Relaxed structures: amorphous Al0.6Ho0.4O1.5 on GaN

The learned potential PET-MAD made the insulator by melting and quenching. DFT then relaxed each cell, the stacks only partly.

A periodic stack with two interfaces, and hydrogen caps where the channel is cut (Al29Ga120H18Ho19N120O81), relaxed in r2SCAN:
387
Lattice="9.5674 5.5237 0 -9.5674 5.5237 0 0 0 46.4098" pbc="T T T"
Ga 0.05 5.499 0.05
Ga 6.394 5.502 0.015
Ga 3.33 5.579 0.028
Ga -6.439 5.532 0.117
Ga -1.573 8.244 0.065
Ga 1.641 8.248 0.095
N -3.171 1.846 0.581
N 0.064 1.796 0.575
N -4.779 4.623 0.576
N 1.678 4.627 0.6
N -3.183 7.337 0.624
N -1.565 10.096 0.642
N 3.177 1.845 0.694
N 4.844 4.537 0.667
N -1.557 4.597 0.66
N 0.025 7.338 0.657
N 3.257 7.404 0.697
N 1.561 10.089 0.701
Ga -3.191 1.846 2.557
Ga 0.012 1.832 2.556
Ga 3.185 1.85 2.614
Ga -4.781 4.6 2.571
Ga -1.592 4.6 2.598
Ga 1.61 4.605 2.578
Ga 4.794 4.591 2.599
Ga -3.195 7.362 2.589
Ga 0.004 7.362 2.611
Ga 3.204 7.373 2.615
Ga -1.587 10.128 2.594
Ga 1.581 10.124 2.623
N 0 0 3.237
N -4.784 2.762 3.237
N -1.595 2.762 3.237
N 1.595 2.762 3.237
N 4.784 2.762 3.237
N -6.378 5.524 3.237
N -3.189 5.524 3.237
N 0 5.524 3.237
N 3.189 5.524 3.237
N 6.378 5.524 3.237
N -1.595 8.286 3.237
N 1.595 8.286 3.237
Ga 0 0 5.194
Ga -4.784 2.762 5.194
Ga -1.595 2.762 5.194
Ga 1.595 2.762 5.194
Ga 4.784 2.762 5.194
Ga -6.378 5.524 5.194
Ga -3.189 5.524 5.194
Ga 0 5.524 5.194
Ga 3.189 5.524 5.194
Ga 6.378 5.524 5.194
Ga -1.595 8.286 5.194
Ga 1.595 8.286 5.194
N -3.189 1.841 5.834
N 0 1.841 5.834
N 3.189 1.841 5.834
N -7.973 4.603 5.834
N -4.784 4.603 5.834
N -1.595 4.603 5.834
N 1.595 4.603 5.834
N 4.784 4.603 5.834
N 7.973 4.603 5.834
N -3.189 7.365 5.834
N 0 7.365 5.834
N 3.189 7.365 5.834
Ga -3.189 1.841 7.792
Ga 0 1.841 7.792
Ga 3.189 1.841 7.792
Ga -7.973 4.603 7.792
Ga -4.784 4.603 7.792
Ga -1.595 4.603 7.792
Ga 1.595 4.603 7.792
Ga 4.784 4.603 7.792
Ga 7.973 4.603 7.792
Ga -3.189 7.365 7.792
Ga 0 7.365 7.792
Ga 3.189 7.365 7.792
N 0 0 8.432
N -4.784 2.762 8.432
N -1.595 2.762 8.432
N 1.595 2.762 8.432
N 4.784 2.762 8.432
N -6.378 5.524 8.432
N -3.189 5.524 8.432
N 0 5.524 8.432
N 3.189 5.524 8.432
N 6.378 5.524 8.432
N -1.595 8.286 8.432
N 1.595 8.286 8.432
Ga 0 0 10.389
Ga -4.784 2.762 10.389
Ga -1.595 2.762 10.389
Ga 1.595 2.762 10.389
Ga 4.784 2.762 10.389
Ga -6.378 5.524 10.389
Ga -3.189 5.524 10.389
Ga 0 5.524 10.389
Ga 3.189 5.524 10.389
Ga 6.378 5.524 10.389
Ga -1.595 8.286 10.389
Ga 1.595 8.286 10.389
N -3.189 1.841 11.029
N 0 1.841 11.029
N 3.189 1.841 11.029
N -7.973 4.603 11.029
N -4.784 4.603 11.029
N -1.595 4.603 11.029
N 1.595 4.603 11.029
N 4.784 4.603 11.029
N 7.973 4.603 11.029
N -3.189 7.365 11.029
N 0 7.365 11.029
N 3.189 7.365 11.029
H -3.189 1.841 12.049
H 0 1.841 12.049
H 3.189 1.841 12.049
H -7.973 4.603 12.049
H -1.595 4.603 12.049
H 4.784 4.603 12.049
H -3.189 7.365 12.049
H 0 7.365 12.049
H 3.189 7.365 12.049
H -3.189 1.841 16.009
H 0 1.841 16.009
H 3.189 1.841 16.009
H -7.973 4.603 16.009
H -1.595 4.603 16.009
H 4.784 4.603 16.009
H -3.189 7.365 16.009
H 0 7.365 16.009
H 3.189 7.365 16.009
N -3.189 1.841 17.029
N 0 1.841 17.029
N 3.189 1.841 17.029
N -7.973 4.603 17.029
N -4.784 4.603 17.029
N -1.595 4.603 17.029
N 1.595 4.603 17.029
N 4.784 4.603 17.029
N 7.973 4.603 17.029
N -3.189 7.365 17.029
N 0 7.365 17.029
N 3.189 7.365 17.029
Ga 0 0 17.669
Ga -4.784 2.762 17.669
Ga -1.595 2.762 17.669
Ga 1.595 2.762 17.669
Ga 4.784 2.762 17.669
Ga -6.378 5.524 17.669
Ga -3.189 5.524 17.669
Ga 0 5.524 17.669
Ga 3.189 5.524 17.669
Ga 6.378 5.524 17.669
Ga -1.595 8.286 17.669
Ga 1.595 8.286 17.669
N 0 0 19.626
N -4.784 2.762 19.626
N -1.595 2.762 19.626
N 1.595 2.762 19.626
N 4.784 2.762 19.626
N -6.378 5.524 19.626
N -3.189 5.524 19.626
N 0 5.524 19.626
N 3.189 5.524 19.626
N 6.378 5.524 19.626
N -1.595 8.286 19.626
N 1.595 8.286 19.626
Ga -3.189 1.841 20.266
Ga 0 1.841 20.266
Ga 3.189 1.841 20.266
Ga -7.973 4.603 20.266
Ga -4.784 4.603 20.266
Ga -1.595 4.603 20.266
Ga 1.595 4.603 20.266
Ga 4.784 4.603 20.266
Ga 7.973 4.603 20.266
Ga -3.189 7.365 20.266
Ga 0 7.365 20.266
Ga 3.189 7.365 20.266
N -3.189 1.841 22.223
N 0 1.841 22.223
N 3.189 1.841 22.223
N -7.973 4.603 22.223
N -4.784 4.603 22.223
N -1.595 4.603 22.223
N 1.595 4.603 22.223
N 4.784 4.603 22.223
N 7.973 4.603 22.223
N -3.189 7.365 22.223
N 0 7.365 22.223
N 3.189 7.365 22.223
Ga 0 0 22.863
Ga -4.784 2.762 22.863
Ga -1.595 2.762 22.863
Ga 1.595 2.762 22.863
Ga 4.784 2.762 22.863
Ga -6.378 5.524 22.863
Ga -3.189 5.524 22.863
Ga 0 5.524 22.863
Ga 3.189 5.524 22.863
Ga 6.378 5.524 22.863
Ga -1.595 8.286 22.863
Ga 1.595 8.286 22.863
N 0 0 24.82
N -4.784 2.762 24.82
N -1.595 2.762 24.82
N 1.595 2.762 24.82
N 4.784 2.762 24.82
N -6.378 5.524 24.82
N -3.189 5.524 24.82
N 0 5.524 24.82
N 3.189 5.524 24.82
N 6.378 5.524 24.82
N -1.595 8.286 24.82
N 1.595 8.286 24.82
Ga -3.175 1.84 25.416
Ga -4.788 4.623 25.435
Ga 3.163 7.367 25.435
Ga 0.004 1.838 25.488
Ga 3.183 1.846 25.493
Ga -7.983 4.618 25.499
Ga -1.585 4.599 25.477
Ga 1.582 4.594 25.478
Ga 4.772 4.597 25.455
Ga -3.186 7.386 25.48
Ga -0.01 7.368 25.517
Ga -1.585 10.114 25.469
N 3.169 1.845 27.444
N -0.024 1.85 27.418
N -4.796 4.617 27.407
N -1.597 4.592 27.424
N 1.557 4.598 27.402
N 4.718 4.613 27.392
N -3.204 7.412 27.419
N 3.121 7.43 27.407
N 6.352 7.373 27.368
N -1.613 10.107 27.388
N -8.01 4.673 27.452
N -0.025 7.387 27.495
Ga 4.755 8.288 27.755
Ga 6.347 5.495 27.938
Ga -3.176 5.547 27.985
Ga 3.12 5.554 28.011
Ga -1.614 2.749 28.064
Ga 1.562 2.766 28.131
Ga 4.741 2.782 28.06
Ga -6.388 5.543 28.12
Ga -0.013 5.52 28.124
Ga 9.493 5.558 28.136
Ga 1.532 8.386 28.112
Ga -1.616 8.323 28.194
O 6.265 5.604 29.733
O -3.165 5.735 29.78
O 3.055 5.798 29.794
O -1.719 2.542 29.901
O 1.535 2.71 29.948
O -6.244 5.442 29.942
O 9.028 5.548 29.899
O 0.082 5.439 29.951
O -4.755 8.293 29.957
O 1.424 8.645 29.973
O -1.805 8.279 30.068
Al -3.266 7.372 30.488
Al 7.569 6.426 30.583
Al -7.028 4.144 31.033
Ho 4.648 4.958 31.059
Ho 1.542 6.643 31.084
Ho -0.183 3.664 31.198
O -5.546 3.236 31.258
Ho -6.634 7.197 31.324
Ho -3.835 4.546 31.538
Ho -0.272 9.695 31.683
O -7.934 5.507 31.845
O 5.58 6.636 32.029
O -3.823 6.737 32.015
O 7.962 5.838 32.217
O -2.058 3.709 32.284
O 2.974 5.608 32.468
O 1.501 3.009 32.635
O 1.734 8.497 32.553
O 0.367 5.469 32.73
O 5.637 4.06 32.821
Ho 3.983 7.61 33.219
Al 6.478 5.637 33.265
Al 1.864 4.574 33.404
O -1.255 8.012 33.369
O -6.124 6.865 33.539
O -4.682 4.176 33.728
Al -0.763 6.325 33.801
Ho -3.585 7.715 33.916
O 0.147 10.148 33.87
Ho 1.102 1.18 34.025
Ho -2.541 3.305 34.349
O -2.277 5.629 34.344
Al 1.517 9.014 34.411
Al -5.558 5.499 34.54
O 5.738 6.878 34.543
O -0.611 2.39 34.73
O 7.154 4.911 34.809
Al -1.125 9.236 34.778
O 2.44 7.545 34.867
O 2.223 4.637 35.098
O -7.098 4.843 35.122
O -0.009 6.303 35.371
O -4.608 6.598 35.629
Al 1.708 6.201 35.725
Al 6.078 5.841 35.981
O -2.092 8.139 35.957
O 0.33 9.016 35.999
O 1.531 1.616 36.278
Ho -1.911 5.846 36.535
O -2.544 3.714 36.589
Ho 3.631 2.304 36.816
Ho -0.363 2.649 36.881
O 5.141 4.616 36.855
O 7.261 6.663 37.057
Ho -8.167 5.134 37.249
O 4.734 7.436 37.184
Al -0.938 8.578 37.243
O -0.174 4.648 37.537
O 1.883 6.536 37.478
Al -3.389 2.667 37.762
O -6.201 5.942 37.801
O -0.899 7.118 38.145
O -0.75 10.071 38.073
Al 3.343 7.264 38.196
Al 0.433 6.021 38.384
Al 5.035 4.648 38.597
Al 7.859 5.98 38.613
O 2.87 8.931 38.714
O -0.143 1.346 38.794
O 4.487 2.961 38.847
Al -5.591 4.77 38.916
O -3.957 4.156 39.001
O 3.798 5.811 39.249
O -2.765 1.999 39.341
O 6.547 4.986 39.529
O 2.039 2.851 39.889
O 0.76 5.867 40.094
Al 3.651 2.199 40.206
Al -2.951 3.465 40.315
O -5.836 5.895 40.328
O -1.294 3.937 40.353
Ho 2.549 4.774 40.747
Ho 0.182 2.152 40.805
Al -0.482 5.215 41.173
Al 6.653 5.456 41.224
O -1.598 1.037 41.705
O 3.97 3.19 41.681
Al -6.498 5.43 41.86
O -3.521 3.648 42.036
O 0.545 4.031 42.077
O 5.215 6.216 42.11
O -1.32 6.282 42.2
O 1.949 1.17 42.354
O 6.934 4.107 42.367
O 2.387 9.45 42.435
O 2.514 5.46 42.881
O -5.234 5.836 43.021
Ho 4.793 4.376 43.333
Ho 3.375 7.429 43.268
Ho -2.723 1.877 43.355
Al -4.021 4.663 43.426
Al 1.192 4.479 43.618
Al -6.521 7.199 43.758
Al -1.671 9.709 43.824
Al -1.42 6.39 43.873
Al 1.596 9.97 43.956
O -4.547 3.158 44.401
O -0.089 10.382 44.413
O 1.872 3.066 44.489
O -2.865 5.51 44.516
O 4.443 2.567 44.584
O -1.356 2.784 44.587
O 6.716 5.302 44.601
O 0.063 5.551 44.572
O -1.571 8.063 44.57
O 1.924 8.388 44.695
O -7.104 5.785 44.804
O 4.064 6.034 44.819
Ga -4.756 2.774 46.295
Ga 1.641 2.775 46.347
Ga 0.012 10.989 46.346
Ga -1.526 2.763 46.36
Ga -3.144 5.502 46.4
Ga -4.806 8.227 46.404

A periodic stack with two interfaces, and hydrogen caps where the channel is cut (Al29Ga120H18Ho19N120O81), relaxed in r2SCAN:
387
Lattice="9.5674 5.5237 0 -9.5674 5.5237 0 0 0 47.0678" pbc="T T T"
Ga -1.598 2.851 0.009
Ga 3.152 5.555 0.037
Ga 6.319 5.612 0.001
Ga -4.788 2.772 0.108
Ga -0.024 5.57 0.09
Ga 1.592 8.293 0.096
Ga -0.007 11.041 0.105
N -3.198 7.398 0.537
N -0.002 1.871 0.596
N 3.208 1.892 0.617
N -7.927 4.635 0.627
N -4.784 4.641 0.618
N 1.569 4.598 0.618
N 4.749 4.64 0.641
N 7.916 4.647 0.639
N -3.155 1.905 0.676
N -1.622 4.668 0.664
N -0.052 7.421 0.67
N 3.169 7.381 0.713
Ga -3.19 7.369 2.536
Ga -3.179 1.846 2.609
Ga 0.002 1.853 2.575
Ga 3.195 1.85 2.563
Ga -7.955 4.61 2.592
Ga -4.783 4.617 2.574
Ga -1.606 4.613 2.6
Ga 1.594 4.595 2.584
Ga 4.778 4.601 2.585
Ga 7.958 4.603 2.587
Ga -0.016 7.376 2.606
Ga 3.186 7.364 2.633
N 0 0 3.237
N -4.784 2.762 3.237
N -1.595 2.762 3.237
N 1.595 2.762 3.237
N 4.784 2.762 3.237
N -6.378 5.524 3.237
N -3.189 5.524 3.237
N 0 5.524 3.237
N 3.189 5.524 3.237
N 6.378 5.524 3.237
N -1.595 8.286 3.237
N 1.595 8.286 3.237
Ga 0 0 5.194
Ga -4.784 2.762 5.194
Ga -1.595 2.762 5.194
Ga 1.595 2.762 5.194
Ga 4.784 2.762 5.194
Ga -6.378 5.524 5.194
Ga -3.189 5.524 5.194
Ga 0 5.524 5.194
Ga 3.189 5.524 5.194
Ga 6.378 5.524 5.194
Ga -1.595 8.286 5.194
Ga 1.595 8.286 5.194
N -3.189 1.841 5.835
N 0 1.841 5.835
N 3.189 1.841 5.835
N -7.973 4.603 5.835
N -4.784 4.603 5.835
N -1.595 4.603 5.835
N 1.595 4.603 5.835
N 4.784 4.603 5.835
N 7.973 4.603 5.835
N -3.189 7.365 5.835
N 0 7.365 5.835
N 3.189 7.365 5.835
Ga -3.189 1.841 7.792
Ga 0 1.841 7.792
Ga 3.189 1.841 7.792
Ga -7.973 4.603 7.792
Ga -4.784 4.603 7.792
Ga -1.595 4.603 7.792
Ga 1.595 4.603 7.792
Ga 4.784 4.603 7.792
Ga 7.973 4.603 7.792
Ga -3.189 7.365 7.792
Ga 0 7.365 7.792
Ga 3.189 7.365 7.792
N 0 0 8.432
N -4.784 2.762 8.432
N -1.595 2.762 8.432
N 1.595 2.762 8.432
N 4.784 2.762 8.432
N -6.378 5.524 8.432
N -3.189 5.524 8.432
N 0 5.524 8.432
N 3.189 5.524 8.432
N 6.378 5.524 8.432
N -1.595 8.286 8.432
N 1.595 8.286 8.432
Ga 0 0 10.389
Ga -4.784 2.762 10.389
Ga -1.595 2.762 10.389
Ga 1.595 2.762 10.389
Ga 4.784 2.762 10.389
Ga -6.378 5.524 10.389
Ga -3.189 5.524 10.389
Ga 0 5.524 10.389
Ga 3.189 5.524 10.389
Ga 6.378 5.524 10.389
Ga -1.595 8.286 10.389
Ga 1.595 8.286 10.389
N -3.189 1.841 11.029
N 0 1.841 11.029
N 3.189 1.841 11.029
N -7.973 4.603 11.029
N -4.784 4.603 11.029
N -1.595 4.603 11.029
N 1.595 4.603 11.029
N 4.784 4.603 11.029
N 7.973 4.603 11.029
N -3.189 7.365 11.029
N 0 7.365 11.029
N 3.189 7.365 11.029
H -3.189 1.841 12.049
H 0 1.841 12.049
H 3.189 1.841 12.049
H -7.973 4.603 12.049
H -1.595 4.603 12.049
H 4.784 4.603 12.049
H -3.189 7.365 12.049
H 0 7.365 12.049
H 3.189 7.365 12.049
H -3.189 1.841 16.009
H 0 1.841 16.009
H 3.189 1.841 16.009
H -7.973 4.603 16.009
H -1.595 4.603 16.009
H 4.784 4.603 16.009
H -3.189 7.365 16.009
H 0 7.365 16.009
H 3.189 7.365 16.009
N -3.189 1.841 17.029
N 0 1.841 17.029
N 3.189 1.841 17.029
N -7.973 4.603 17.029
N -4.784 4.603 17.029
N -1.595 4.603 17.029
N 1.595 4.603 17.029
N 4.784 4.603 17.029
N 7.973 4.603 17.029
N -3.189 7.365 17.029
N 0 7.365 17.029
N 3.189 7.365 17.029
Ga 0 0 17.669
Ga -4.784 2.762 17.669
Ga -1.595 2.762 17.669
Ga 1.595 2.762 17.669
Ga 4.784 2.762 17.669
Ga -6.378 5.524 17.669
Ga -3.189 5.524 17.669
Ga 0 5.524 17.669
Ga 3.189 5.524 17.669
Ga 6.378 5.524 17.669
Ga -1.595 8.286 17.669
Ga 1.595 8.286 17.669
N 0 0 19.626
N -4.784 2.762 19.626
N -1.595 2.762 19.626
N 1.595 2.762 19.626
N 4.784 2.762 19.626
N -6.378 5.524 19.626
N -3.189 5.524 19.626
N 0 5.524 19.626
N 3.189 5.524 19.626
N 6.378 5.524 19.626
N -1.595 8.286 19.626
N 1.595 8.286 19.626
Ga -3.189 1.841 20.266
Ga 0 1.841 20.266
Ga 3.189 1.841 20.266
Ga -7.973 4.603 20.266
Ga -4.784 4.603 20.266
Ga -1.595 4.603 20.266
Ga 1.595 4.603 20.266
Ga 4.784 4.603 20.266
Ga 7.973 4.603 20.266
Ga -3.189 7.365 20.266
Ga 0 7.365 20.266
Ga 3.189 7.365 20.266
N -3.189 1.841 22.223
N 0 1.841 22.223
N 3.189 1.841 22.223
N -7.973 4.603 22.223
N -4.784 4.603 22.223
N -1.595 4.603 22.223
N 1.595 4.603 22.223
N 4.784 4.603 22.223
N 7.973 4.603 22.223
N -3.189 7.365 22.223
N 0 7.365 22.223
N 3.189 7.365 22.223
Ga 0 0 22.863
Ga -4.784 2.762 22.863
Ga -1.595 2.762 22.863
Ga 1.595 2.762 22.863
Ga 4.784 2.762 22.863
Ga -6.378 5.524 22.863
Ga -3.189 5.524 22.863
Ga 0 5.524 22.863
Ga 3.189 5.524 22.863
Ga 6.378 5.524 22.863
Ga -1.595 8.286 22.863
Ga 1.595 8.286 22.863
N 0 0 24.82
N -4.784 2.762 24.82
N -1.595 2.762 24.82
N 1.595 2.762 24.82
N 4.784 2.762 24.82
N -6.378 5.524 24.82
N -3.189 5.524 24.82
N 0 5.524 24.82
N 3.189 5.524 24.82
N 6.378 5.524 24.82
N -1.595 8.286 24.82
N 1.595 8.286 24.82
Ga -4.78 4.6 25.444
Ga 1.591 4.595 25.445
Ga 1.602 10.12 25.44
Ga -3.177 1.838 25.471
Ga 0.003 1.835 25.46
Ga -1.586 4.602 25.479
Ga 4.786 4.59 25.479
Ga -6.375 7.365 25.492
Ga -3.197 7.371 25.502
Ga -0.012 7.365 25.461
Ga 3.196 7.353 25.458
Ga -1.6 10.119 25.509
N -3.147 1.822 27.424
N 0.015 1.771 27.388
N 1.593 4.544 27.366
N 4.79 4.543 27.435
N -4.763 4.559 27.384
N -1.553 4.595 27.443
N 3.225 7.289 27.423
N -0.015 7.357 27.397
N 1.646 10.051 27.385
N -6.381 7.311 27.463
N -3.22 7.35 27.46
N -1.604 10.096 27.509
Ga 3.18 5.421 28.018
Ga -6.344 5.46 28.016
Ga -3.177 5.495 28.021
Ga 1.608 8.198 27.971
Ga 4.819 8.247 28.009
Ga 0.063 10.98 28.015
Ga -1.537 2.746 28.077
Ga 1.573 2.719 28.064
Ga 0.065 5.519 28.053
Ga 6.336 5.509 28.085
Ga -4.813 8.241 28.198
Ga -1.605 8.227 28.179
O 0.379 10.765 29.847
O -1.24 2.693 29.884
O 1.5 2.727 29.886
O -4.603 2.832 29.87
O -6.296 5.102 29.926
O -3.287 5.338 29.858
O 2.981 5.28 29.866
O 0.328 5.721 29.865
O 1.707 8.112 29.864
O 4.505 2.82 30.036
O 6.131 5.675 29.954
O -1.735 8.003 29.987
Al 1.665 9.726 30.522
Al -4.632 4.466 30.609
Al 1.828 6.471 30.699
Al 0.116 3.147 30.982
Al 3.562 4.011 30.998
Ho 8.123 6.223 30.967
Al 5.195 6.925 30.959
Ho -1.546 5.958 31.098
Ho -7.256 6.798 31.47
O 3.571 6.883 31.611
Ho -2.986 8.907 31.578
O 0.191 1.661 32.07
O -0.568 4.309 32.091
O -7.684 4.697 32.136
O 6.452 7.263 32.106
O 2.315 3.438 32.179
O 4.771 4.25 32.263
O -4.372 4.56 32.314
O 1.217 6.459 32.389
O 7.976 4.755 32.495
O -2.85 6.979 32.524
O -5.849 6.631 33.091
Al 2.806 6.784 33.178
Al -4.117 6.123 33.418
Ho 0.855 4.42 33.767
Ho -3.465 2.826 33.957
Ho -0.615 0.397 34.073
Ho 3.821 3.257 34.059
Ho -6.646 4.6 34.096
O 2.857 5.38 34.227
O 3.497 8.054 34.171
O -1.245 2.433 34.698
O -3.935 4.891 34.763
O 0.93 10.177 34.824
O -4.363 7.381 34.985
O 1.99 2.872 35.162
O 5.666 6.763 35.33
O -0.388 4.81 35.559
Al -4.523 5.991 36.041
O 8.127 5.351 36.07
Ho 3.48 6.539 36.109
Al -0.78 3.186 36.246
O -6.096 5.172 36.301
O 1.259 7.154 36.267
O -1.397 7.557 36.528
Ho 0.014 9.215 36.476
Al -0.171 6.215 36.586
Al 6.852 6.451 36.6
Al 2.292 3.049 36.938
O 3.34 4.516 37.018
O -2.143 2.563 37.267
O 0.575 3.065 37.463
O 3.87 8.095 37.528
O -3.804 6.285 37.639
Al -6.484 4.106 37.683
O 5.799 5.959 37.946
O 3.45 2.142 38.04
Al -2.195 6.954 37.984
O -0.913 5.705 38.144
O 1.354 9.562 38.167
Ho 4.935 4.057 38.458
Ho -3.93 2.658 38.8
Al -5.199 6.372 38.837
O -5.551 4.692 39.027
O -2.629 8.343 39.029
Ho -0.496 3.762 39.326
O -2.616 4.177 39.806
Al 1.13 9.593 39.924
O 4.11 4.182 40.457
O -8.124 5.73 40.471
O -4.677 6.827 40.472
O -0.647 9.839 40.511
O -1.262 1.898 40.573
O 0.729 4.84 40.64
O 5.364 7.114 40.711
Al -1.878 8.526 40.651
O 2.007 8.299 40.751
O -1.264 6.923 41.034
Al -0.346 0.513 41.272
Al 4.643 2.795 41.403
Ho -2.966 5.38 41.383
Ho 3.49 6.177 41.422
Al -2.738 1.964 41.675
Al 0.017 5.908 41.787
Al -7.19 6.229 41.917
O -3.229 8.698 41.877
Al 2.171 8.757 42.441
O 0.82 1.292 42.5
O -6.422 4.783 42.52
O -3.295 3.462 42.562
O -6.058 7.546 42.649
O 7.718 6.173 42.713
O -1.195 5.1 42.837
O 1.334 6.452 42.835
O 0.594 9.293 42.997
O 4.614 5.414 43.087
O 3.515 7.792 43.191
Ho 6.351 4.306 43.812
Ho -4.863 4.161 43.969
Ho -0.267 1.573 44.219
Al 4.368 6.592 44.429
Al 3.363 1.988 44.484
Al -1.463 4.794 44.517
Al 1.386 6.467 44.566
Al 0.064 9.227 44.602
O 1.745 2.462 45.127
O 4.73 2.947 45.099
O -3.06 5.291 45.112
O -1.569 8.702 45.107
O -1.331 3.159 45.24
O -5.998 5.843 45.163
O -0.036 5.63 45.28
O 5.899 5.808 45.295
O 2.907 5.875 45.275
O 1.262 8.111 45.327
O 0.059 10.846 45.334
O 4.675 8.124 45.378
Ga 1.611 2.763 46.975
Ga 4.788 2.832 46.969
Ga -3.211 5.547 46.96
Ga -6.342 5.593 46.985
Ga -1.624 8.35 46.967
